Relaxed structures from a DFT study of a Si vacancy near the interface of pseudomorphic Si0.5Ge0.5 on Si(001)

They can include metastable forms and reference structures, such as a clean host or a free molecule. Learned potentials proposed many of the starting structures, and made any amorphous part.

A periodic cell (Ge60Si179, charge +2), relaxed in r2SCAN:
239
Lattice="12.174 0 0 0 12.174 0 0 0 33.1968" pbc="T T T"
Ge 7.908 0.595 0.702
Si 11.589 1.818 0.685
Si 3.043 3.021 0.741
Si 6.673 4.265 0.683
Ge 10.343 5.472 0.678
Ge 1.832 6.671 0.726
Si 5.463 7.964 0.699
Ge 9.115 9.163 0.712
Ge 0.626 10.312 0.71
Si 4.266 11.572 0.736
Ge 0.023 0.022 2.121
Si 3.65 1.207 2.123
Ge 7.248 2.452 2.119
Ge 10.995 3.63 2.109
Si 2.412 4.818 2.119
Ge 6.072 6.108 2.062
Ge 9.781 7.318 2.138
Si 1.224 8.498 2.132
Si 4.889 9.762 2.106
Si 8.477 10.962 2.136
Si 1.86 0.613 3.524
Si 5.443 1.791 3.526
Ge 9.126 3.042 3.527
Si 0.626 4.258 3.528
Ge 4.228 5.475 3.507
Ge 7.896 6.729 3.534
Si 11.632 7.88 3.524
Ge 3.053 9.148 3.516
Si 6.678 10.362 3.519
Ge 10.316 11.558 3.514
Ge 1.223 2.429 4.95
Ge 4.86 3.62 4.949
Si 0.02 6.066 4.895
Si 3.643 7.304 4.907
Si 7.28 8.561 4.904
Ge 10.987 9.701 4.911
Si 2.46 11 4.913
Si 6.077 12.171 4.909
Ge 9.722 1.213 4.997
Ge 8.495 4.873 4.969
Si 7.847 0.617 6.332
Ge 1.842 6.66 6.318
Ge 5.467 7.904 6.296
Ge 9.118 9.088 6.325
Ge 0.638 10.414 6.341
Si 4.26 11.596 6.283
Si 11.576 1.815 6.377
Si 3.035 3.058 6.372
Si 6.684 4.22 6.357
Ge 10.393 5.475 6.353
Ge 3.654 1.215 7.749
Si 7.26 2.415 7.722
Si 10.993 3.625 7.731
Ge 1.196 8.518 7.746
Ge 4.842 9.776 7.706
Ge 8.545 10.986 7.724
Si 0.004 0.037 7.788
Si 2.461 4.854 7.757
Ge 6.078 6.052 7.755
Si 9.717 7.278 7.761
Si 5.479 1.866 9.147
Ge 9.129 3.014 9.078
Si 7.918 6.692 9.123
Ge 6.694 10.367 9.147
Si 10.378 11.545 9.14
Si 1.817 0.62 9.167
Ge 0.629 4.237 9.168
Si 4.244 5.45 9.159
Ge 11.523 7.893 9.191
Ge 3.026 9.154 9.189
Ge 9.732 1.179 10.547
Si 4.827 3.642 10.537
Ge 8.513 4.868 10.516
Si 2.39 11.002 10.549
Ge 6.106 0.061 10.571
Si 1.268 2.412 10.582
Si 0.03 6.065 10.581
Ge 3.659 7.273 10.593
Ge 7.31 8.496 10.56
Si 10.915 9.751 10.553
Ge 6.659 4.233 11.943
Si 9.127 9.169 11.947
Si 7.932 0.617 12.005
Ge 11.595 1.8 11.972
Si 3.057 3.046 11.974
Ge 10.356 5.472 11.961
Si 1.822 6.637 11.976
Si 5.5 7.894 11.977
Ge 0.57 10.369 11.956
Ge 4.217 11.607 11.956
Ge 1.222 8.49 13.342
Si 8.564 10.968 13.339
Si 3.651 1.246 13.368
Si 7.319 2.431 13.358
Ge 10.944 3.621 13.433
Si 2.426 4.842 13.37
Ge 6.053 6.079 13.41
Ge 9.695 7.337 13.363
Ge 4.886 9.744 13.351
Si 12.137 12.167 13.411
Ge 1.825 0.614 14.753
Ge 5.512 1.819 14.797
Si 9.052 3.033 14.805
Si 0.618 4.265 14.768
Si 4.209 5.449 14.79
Si 7.906 6.665 14.778
Ge 11.548 7.945 14.799
Ge 3.076 9.081 14.799
Ge 6.764 10.405 14.789
Si 10.309 11.566 14.789
Si 6.288 0.066 16.241
Ge 9.495 1.149 16.244
Ge 1.151 2.442 16.189
Si 4.834 3.655 16.168
Si 8.501 4.865 16.159
Ge 0.006 6.07 16.191
Si 3.66 7.246 16.194
Ge 7.328 8.498 16.181
Si 10.98 9.798 16.177
Ge 2.519 10.974 16.196
Si 6.684 4.225 17.516
Si 10.308 5.472 17.548
Si 9.166 9.185 17.546
Si 11.437 1.804 17.576
Si 3.037 3.036 17.568
Si 1.848 6.695 17.578
Si 5.474 7.877 17.554
Si 0.629 10.374 17.566
Si 4.417 11.602 17.572
Si 12.172 0.016 18.918
Si 3.671 1.215 18.915
Si 7.313 2.42 18.903
Si 10.936 3.662 18.924
Si 2.44 4.863 18.927
Si 6.093 6.057 18.921
Si 9.745 7.322 18.913
Si 1.223 8.532 18.911
Si 4.884 9.723 18.91
Si 8.524 10.978 18.924
Si 1.834 0.615 20.271
Si 5.5 1.809 20.264
Si 9.126 3.025 20.267
Si 0.606 4.26 20.273
Si 4.268 5.468 20.282
Si 7.918 6.699 20.26
Si 11.572 7.918 20.269
Si 3.047 9.141 20.271
Si 6.695 10.365 20.261
Si 10.342 11.6 20.27
Si 1.22 2.437 21.633
Si 4.889 3.655 21.64
Si 8.512 4.872 21.631
Si 0.003 6.088 21.633
Si 3.657 7.31 21.628
Si 7.322 8.524 21.63
Si 10.944 9.737 21.626
Si 2.435 10.963 21.633
Si 6.088 12.173 21.647
Si 9.739 1.226 21.657
Si 7.913 0.607 23.007
Si 11.574 1.832 23.004
Si 3.051 3.04 22.989
Si 6.703 4.261 23.003
Si 10.353 5.473 22.988
Si 1.831 6.7 22.99
Si 5.481 7.924 22.986
Si 9.133 9.135 22.998
Si 0.603 10.359 22.987
Si 4.256 11.569 23
Si 1.212 8.525 24.348
Si -0.001 0.002 24.362
Si 3.652 1.222 24.36
Si 7.31 2.436 24.367
Si 10.962 3.657 24.362
Si 2.442 4.874 24.351
Si 6.092 6.097 24.355
Si 9.738 7.3 24.354
Si 4.869 9.742 24.357
Si 8.521 10.957 24.366
Si 1.827 0.614 25.719
Si 5.479 1.829 25.72
Si 9.137 3.044 25.723
Si 0.616 4.269 25.717
Si 4.264 5.483 25.714
Si 7.917 6.696 25.72
Si 11.566 7.913 25.716
Si 3.039 9.135 25.712
Si 6.694 10.346 25.721
Si 10.348 11.567 25.724
Si 6.085 0.001 27.079
Si 9.742 1.219 27.088
Si 1.219 2.442 27.079
Si 4.873 3.656 27.079
Si 8.524 4.868 27.084
Si 0.002 6.092 27.083
Si 3.646 7.307 27.073
Si 7.303 8.521 27.082
Si 10.954 9.739 27.082
Si 2.435 10.961 27.075
Si 7.91 0.609 28.442
Si 11.572 1.83 28.443
Si 3.047 3.05 28.44
Si 6.698 4.258 28.445
Si 10.35 5.479 28.444
Si 1.827 6.702 28.444
Si 5.474 7.908 28.435
Si 9.127 9.132 28.445
Si 0.612 10.352 28.436
Si 4.26 11.566 28.438
Si 0.011 0.004 29.802
Si 3.651 1.22 29.799
Si 7.299 2.429 29.81
Si 10.96 3.653 29.807
Si 2.439 4.876 29.804
Si 6.079 6.083 29.801
Si 9.731 7.303 29.804
Si 1.218 8.533 29.803
Si 4.867 9.736 29.791
Si 8.518 10.962 29.806
Si 1.838 0.606 31.173
Si 5.466 1.827 31.172
Si 9.132 3.037 31.163
Si 0.62 4.255 31.163
Si 4.261 5.479 31.176
Si 7.899 6.696 31.164
Si 11.561 7.919 31.153
Si 3.049 9.134 31.163
Si 6.685 10.348 31.157
Si 10.356 11.573 31.154
Si 9.765 1.221 32.526
Si 1.236 2.434 32.538
Si 4.845 3.647 32.545
Si 8.485 4.854 32.511
Si 0.005 6.092 32.495
Si 3.667 7.318 32.528
Si 7.277 8.523 32.52
Si 10.954 9.748 32.505
Si 2.472 10.959 32.535
Si 6.055 12.164 32.521

A periodic cell (Ge60Si179), relaxed in r2SCAN:
239
Lattice="12.174 0 0 0 12.174 0 0 0 33.1968" pbc="T T T"
Ge 7.907 0.597 0.702
Si 11.587 1.821 0.686
Si 3.042 3.025 0.74
Si 6.672 4.268 0.682
Ge 10.341 5.475 0.678
Ge 1.831 6.672 0.726
Si 5.464 7.964 0.698
Ge 9.114 9.163 0.712
Ge 0.625 10.312 0.711
Si 4.265 11.572 0.735
Ge 0.024 0.023 2.124
Si 3.652 1.21 2.123
Ge 7.251 2.455 2.122
Ge 10.995 3.632 2.113
Si 2.414 4.82 2.125
Ge 6.075 6.11 2.069
Ge 9.783 7.319 2.145
Si 1.226 8.499 2.137
Si 4.891 9.763 2.109
Si 8.479 10.963 2.139
Si 1.863 0.618 3.528
Si 5.445 1.795 3.532
Ge 9.128 3.046 3.538
Si 0.626 4.263 3.537
Ge 4.23 5.478 3.516
Ge 7.899 6.731 3.548
Si 11.635 7.882 3.535
Ge 3.056 9.15 3.524
Si 6.681 10.364 3.526
Ge 10.317 11.559 3.523
Si 6.081 0.001 4.917
Si 0.026 6.07 4.911
Si 3.648 7.307 4.922
Si 7.282 8.566 4.919
Ge 10.991 9.704 4.926
Si 2.466 11.007 4.92
Ge 9.728 1.215 5.008
Ge 1.228 2.433 4.96
Ge 4.866 3.623 4.961
Ge 8.503 4.875 4.988
Si 7.852 0.62 6.344
Ge 1.846 6.665 6.338
Ge 5.469 7.909 6.318
Ge 9.12 9.091 6.344
Si 4.265 11.6 6.295
Si 11.581 1.819 6.393
Si 3.042 3.06 6.385
Si 6.69 4.224 6.375
Ge 10.402 5.478 6.378
Ge 0.646 10.424 6.352
Si 7.269 2.417 7.738
Ge 4.845 9.787 7.729
Ge 8.551 10.992 7.743
Si 0.014 0.044 7.806
Ge 3.662 1.217 7.765
Si 11.007 3.624 7.758
Si 2.471 4.853 7.774
Ge 6.087 6.056 7.779
Si 9.721 7.282 7.785
Ge 1.206 8.533 7.761
Ge 9.137 3.016 9.102
Si 1.827 0.624 9.19
Si 5.49 1.864 9.166
Ge 0.652 4.228 9.199
Si 4.252 5.449 9.182
Si 7.924 6.694 9.157
Ge 11.531 7.91 9.205
Ge 3.025 9.172 9.219
Ge 6.7 10.375 9.17
Si 10.384 11.556 9.159
Ge 8.516 4.863 10.547
Ge 6.116 0.066 10.603
Ge 9.742 1.185 10.578
Si 1.3 2.403 10.63
Si 4.84 3.635 10.561
Si 0.045 6.078 10.579
Ge 3.668 7.281 10.606
Ge 7.321 8.511 10.59
Si 10.921 9.767 10.578
Si 2.392 11.02 10.594
Si 7.942 0.622 12.041
Ge 11.61 1.807 12.001
Si 3.106 3.017 12.032
Ge 6.668 4.195 11.985
Ge 10.379 5.495 11.96
Si 1.83 6.643 11.983
Si 5.504 7.898 11.997
Si 9.132 9.207 11.983
Ge 0.556 10.399 12
Ge 4.23 11.612 11.994
Si 7.342 2.409 13.433
Ge 10.975 3.662 13.427
Si 2.452 4.848 13.373
Ge 6.059 6.068 13.407
Ge 9.704 7.355 13.361
Ge 1.217 8.494 13.351
Ge 4.897 9.741 13.383
Si 8.564 10.996 13.407
Si 12.106 0.016 13.482
Si 3.743 1.228 13.471
Ge 1.842 0.619 14.769
Si 9.116 3.078 14.803
Si 0.649 4.29 14.766
Si 4.234 5.424 14.799
Si 7.914 6.659 14.756
Ge 11.536 7.978 14.809
Ge 3.067 9.067 14.804
Ge 6.754 10.385 14.836
Si 10.256 11.656 14.902
Ge 5.638 1.702 14.98
Si 8.523 4.897 16.14
Ge 1.213 2.477 16.191
Si 4.893 3.639 16.186
Ge 0.009 6.09 16.188
Si 3.661 7.228 16.194
Ge 7.319 8.45 16.165
Si 10.925 9.817 16.201
Ge 2.479 10.95 16.206
Ge 9.496 1.338 16.388
Si 6.408 12.036 16.548
Si 6.72 4.279 17.518
Si 10.319 5.478 17.547
Si 11.522 1.867 17.568
Si 3.084 3.046 17.57
Si 1.847 6.696 17.58
Si 5.459 7.879 17.557
Si 9.118 9.147 17.555
Si 0.588 10.371 17.567
Si 4.346 11.539 17.597
Si 8.234 11.05 18.627
Si 7.466 2.388 18.691
Si 12.125 0.027 18.898
Si 3.676 1.201 18.908
Si 10.973 3.688 18.932
Si 2.456 4.866 18.926
Si 6.095 6.077 18.917
Si 9.728 7.313 18.904
Si 1.188 8.526 18.909
Si 4.819 9.684 18.941
Si 5.596 1.792 20.139
Si 10.162 11.616 20.085
Si 9.125 3.05 20.228
Si 6.67 10.318 20.233
Si 1.81 0.611 20.251
Si 0.624 4.282 20.28
Si 4.279 5.465 20.277
Si 7.912 6.698 20.263
Si 11.54 7.919 20.264
Si 2.998 9.109 20.287
Si 10.862 9.795 21.521
Si 9.708 1.214 21.577
Si 1.216 2.434 21.618
Si 4.929 3.609 21.566
Si 8.513 4.868 21.609
Si 12.17 6.102 21.633
Si 3.641 7.29 21.635
Si 7.298 8.52 21.617
Si 2.409 10.962 21.619
Si 6.09 12.165 21.581
Si 3.074 3.027 22.942
Si 0.54 10.369 22.924
Si 7.901 0.603 22.963
Si 11.545 1.815 22.952
Si 6.7 4.252 22.974
Si 10.342 5.471 22.974
Si 1.818 6.694 22.994
Si 5.47 7.916 22.977
Si 9.119 9.139 22.966
Si 4.254 11.575 22.956
Si 12.152 0.001 24.329
Si 3.65 1.216 24.332
Si 7.303 2.426 24.337
Si 10.947 3.64 24.328
Si 2.446 4.853 24.323
Si 6.081 6.084 24.334
Si 9.732 7.306 24.328
Si 1.18 8.543 24.31
Si 4.86 9.749 24.327
Si 8.51 10.959 24.336
Si 1.815 0.61 25.686
Si 5.474 1.825 25.698
Si 9.127 3.037 25.701
Si 0.61 4.248 25.684
Si 4.256 5.475 25.697
Si 7.909 6.694 25.695
Si 11.554 7.914 25.696
Si 3.019 9.146 25.675
Si 6.684 10.348 25.698
Si 10.334 11.565 25.702
Si 3.633 7.312 27.041
Si 6.079 0 27.063
Si 9.734 1.215 27.072
Si 1.213 2.433 27.059
Si 4.868 3.65 27.064
Si 8.519 4.866 27.061
Si -0.001 6.082 27.051
Si 7.294 8.52 27.059
Si 10.945 9.739 27.065
Si 2.425 10.963 27.053
Si 7.903 0.608 28.43
Si 11.565 1.826 28.429
Si 3.04 3.044 28.425
Si 6.693 4.256 28.429
Si 10.347 5.475 28.422
Si 1.82 6.699 28.421
Si 5.462 7.909 28.411
Si 9.118 9.131 28.429
Si 0.604 10.352 28.421
Si 4.251 11.566 28.422
Si 0.007 0.002 29.793
Si 3.646 1.218 29.79
Si 7.296 2.429 29.8
Si 10.958 3.651 29.793
Si 2.436 4.875 29.788
Si 6.073 6.085 29.784
Si 9.728 7.301 29.787
Si 1.214 8.53 29.786
Si 4.862 9.734 29.777
Si 8.514 10.96 29.796
Si 11.558 7.918 31.142
Si 6.679 10.347 31.149
Si 10.352 11.572 31.148
Si 1.833 0.606 31.168
Si 5.462 1.828 31.165
Si 9.129 3.038 31.155
Si 0.617 4.256 31.153
Si 4.256 5.48 31.165
Si 7.895 6.696 31.151
Si 3.045 9.132 31.153
Si 9.764 1.222 32.522
Si 1.234 2.436 32.534
Si 4.844 3.649 32.54
Si 8.483 4.857 32.505
Si 0.004 6.092 32.489
Si 3.667 7.318 32.523
Si 7.277 8.523 32.514
Si 10.954 9.746 32.501
Si 2.47 10.957 32.531
Si 6.054 12.164 32.517

A periodic cell (Ge60Si179, charge +2), relaxed in HSE06:
239
Lattice="12.174 0 0 0 12.174 0 0 0 33.1968" pbc="T T T"
Ge 7.906 0.597 0.691
Si 11.59 1.819 0.675
Si 3.042 3.021 0.733
Si 6.67 4.267 0.671
Ge 10.342 5.472 0.667
Ge 1.832 6.67 0.717
Si 5.463 7.968 0.688
Ge 9.114 9.165 0.703
Ge 0.627 10.311 0.701
Si 4.266 11.574 0.727
Ge 0.024 0.022 2.112
Si 3.65 1.207 2.113
Ge 7.245 2.454 2.109
Ge 10.995 3.629 2.099
Si 2.41 4.815 2.112
Ge 6.071 6.112 2.052
Ge 9.784 7.319 2.131
Si 1.226 8.497 2.124
Si 4.891 9.765 2.096
Si 8.475 10.963 2.128
Si 1.862 0.616 3.516
Si 5.439 1.79 3.518
Ge 9.124 3.044 3.521
Si 0.625 4.259 3.521
Ge 4.226 5.475 3.499
Ge 7.895 6.732 3.527
Si 11.636 7.879 3.519
Ge 3.054 9.151 3.509
Si 6.677 10.365 3.511
Ge 10.314 11.559 3.508
Ge 1.222 2.43 4.945
Ge 4.857 3.619 4.944
Si 0.022 6.065 4.888
Si 3.642 7.306 4.9
Si 7.279 8.566 4.896
Ge 10.99 9.701 4.905
Si 2.462 11.005 4.906
Si 6.075 12.172 4.9
Ge 9.72 1.214 4.993
Ge 8.494 4.875 4.965
Si 7.842 0.619 6.326
Ge 10.394 5.477 6.349
Ge 1.841 6.66 6.314
Ge 5.467 7.905 6.291
Ge 9.118 9.089 6.32
Ge 0.64 10.421 6.337
Si 4.26 11.6 6.276
Si 11.575 1.816 6.375
Si 3.033 3.06 6.37
Si 6.681 4.219 6.353
Ge 3.653 1.216 7.745
Si 7.256 2.415 7.715
Si 10.994 3.625 7.727
Ge 1.195 8.521 7.742
Ge 4.841 9.781 7.7
Ge 8.546 10.989 7.718
Si 0.005 0.042 7.787
Si 2.462 4.855 7.755
Ge 6.077 6.051 7.752
Si 9.716 7.279 7.758
Si 5.478 1.87 9.144
Ge 9.126 3.014 9.071
Si 7.918 6.694 9.121
Ge 6.694 10.371 9.144
Si 10.379 11.546 9.136
Si 1.816 0.623 9.165
Ge 0.629 4.237 9.166
Si 4.243 5.451 9.158
Ge 11.521 7.894 9.19
Ge 3.025 9.158 9.188
Ge 9.731 1.18 10.544
Si 4.824 3.642 10.534
Ge 8.513 4.868 10.51
Si 2.387 11.007 10.548
Ge 6.108 0.067 10.569
Si 1.27 2.413 10.583
Si 0.031 6.065 10.578
Ge 3.66 7.275 10.592
Ge 7.31 8.499 10.558
Si 10.912 9.754 10.551
Ge 6.657 4.232 11.941
Si 9.125 9.176 11.947
Si 7.933 0.621 12.007
Ge 11.594 1.8 11.971
Si 3.057 3.049 11.973
Ge 10.355 5.475 11.96
Si 1.822 6.635 11.973
Si 5.502 7.896 11.979
Ge 0.567 10.371 11.955
Ge 4.216 11.613 11.953
Ge 1.223 8.489 13.339
Si 8.563 10.975 13.34
Si 3.648 1.25 13.367
Si 7.319 2.431 13.359
Ge 10.948 3.623 13.433
Si 2.424 4.843 13.368
Ge 6.05 6.077 13.411
Ge 9.695 7.343 13.361
Ge 4.883 9.748 13.352
Si 12.137 12.169 13.413
Ge 1.824 0.616 14.756
Ge 5.508 1.833 14.801
Si 9.044 3.05 14.805
Si 0.62 4.271 14.77
Si 4.202 5.452 14.791
Si 7.905 6.667 14.777
Ge 11.549 7.945 14.8
Ge 3.075 9.076 14.803
Ge 6.77 10.402 14.795
Si 10.312 11.553 14.791
Si 6.215 0.048 16.235
Ge 9.586 1.185 16.221
Ge 1.164 2.45 16.19
Si 4.824 3.664 16.172
Si 8.506 4.876 16.164
Ge 0.009 6.073 16.197
Si 3.657 7.243 16.201
Ge 7.321 8.49 16.186
Si 10.986 9.794 16.185
Ge 2.507 10.969 16.196
Si 6.675 4.252 17.503
Si 9.173 9.16 17.537
Si 11.472 1.816 17.603
Si 3.04 3.043 17.579
Si 10.31 5.472 17.554
Si 1.848 6.696 17.588
Si 5.467 7.875 17.562
Si 0.626 10.37 17.576
Si 4.387 11.593 17.595
Si 0.008 0.012 18.929
Si 3.66 1.218 18.924
Si 7.288 2.487 18.93
Si 10.943 3.672 18.935
Si 2.44 4.866 18.938
Si 6.088 6.063 18.934
Si 9.748 7.314 18.925
Si 1.222 8.53 18.921
Si 4.873 9.714 18.919
Si 8.548 10.906 18.963
Si 1.834 0.615 20.287
Si 5.488 1.799 20.272
Si 9.137 3.023 20.274
Si 0.609 4.264 20.286
Si 4.266 5.468 20.291
Si 7.917 6.698 20.266
Si 11.573 7.915 20.278
Si 3.042 9.138 20.284
Si 6.679 10.363 20.27
Si 10.353 11.607 20.282
Si 1.219 2.438 21.642
Si 4.891 3.655 21.643
Si 8.508 4.872 21.635
Si 0.004 6.089 21.643
Si 3.655 7.308 21.638
Si 7.323 8.521 21.636
Si 10.943 9.733 21.632
Si 2.436 10.961 21.643
Si 9.734 1.224 21.667
Si 6.09 12.172 21.656
Si 7.912 0.606 23.016
Si 11.573 1.831 23.009
Si 3.051 3.037 22.994
Si 6.703 4.258 23.008
Si 10.351 5.47 22.991
Si 1.831 6.699 22.999
Si 5.479 7.924 22.99
Si 9.132 9.135 23.004
Si 0.602 10.359 22.992
Si 4.256 11.567 23.006
Si 12.171 0.001 24.364
Si 3.653 1.221 24.363
Si 7.309 2.435 24.371
Si 10.959 3.655 24.365
Si 2.444 4.872 24.353
Si 6.093 6.096 24.356
Si 9.737 7.297 24.355
Si 1.21 8.525 24.351
Si 4.87 9.741 24.36
Si 8.521 10.954 24.372
Si 1.826 0.613 25.719
Si 5.479 1.828 25.722
Si 9.136 3.042 25.726
Si 0.616 4.266 25.716
Si 4.264 5.482 25.714
Si 7.916 6.695 25.721
Si 11.565 7.912 25.716
Si 3.038 9.135 25.711
Si 6.693 10.345 25.723
Si 10.348 11.565 25.726
Si 6.086 0 27.079
Si 9.741 1.217 27.087
Si 1.219 2.441 27.078
Si 4.874 3.656 27.078
Si 8.523 4.867 27.083
Si 0.003 6.09 27.08
Si 3.646 7.307 27.07
Si 7.303 8.52 27.08
Si 10.953 9.737 27.081
Si 2.435 10.96 27.073
Si 7.909 0.608 28.439
Si 11.572 1.829 28.44
Si 3.047 3.05 28.436
Si 6.697 4.257 28.442
Si 10.35 5.478 28.439
Si 1.827 6.702 28.439
Si 5.473 7.907 28.43
Si 9.126 9.131 28.442
Si 0.612 10.351 28.432
Si 4.259 11.566 28.434
Si 0.013 0.003 29.796
Si 3.651 1.22 29.793
Si 7.299 2.428 29.805
Si 10.961 3.652 29.801
Si 2.44 4.875 29.797
Si 6.078 6.082 29.795
Si 9.731 7.302 29.797
Si 1.219 8.533 29.796
Si 4.867 9.735 29.784
Si 8.518 10.961 29.801
Si 11.561 7.919 31.143
Si 6.683 10.348 31.149
Si 10.356 11.574 31.145
Si 1.838 0.606 31.167
Si 5.465 1.828 31.165
Si 9.131 3.037 31.155
Si 0.621 4.255 31.154
Si 4.26 5.48 31.169
Si 7.898 6.696 31.155
Si 3.05 9.134 31.154
Si 9.767 1.221 32.516
Si 1.237 2.434 32.529
Si 4.843 3.647 32.536
Si 8.483 4.854 32.5
Si 0.006 6.092 32.483
Si 3.668 7.319 32.519
Si 7.276 8.523 32.509
Si 10.955 9.747 32.494
Si 2.474 10.959 32.526
Si 6.054 12.164 32.511
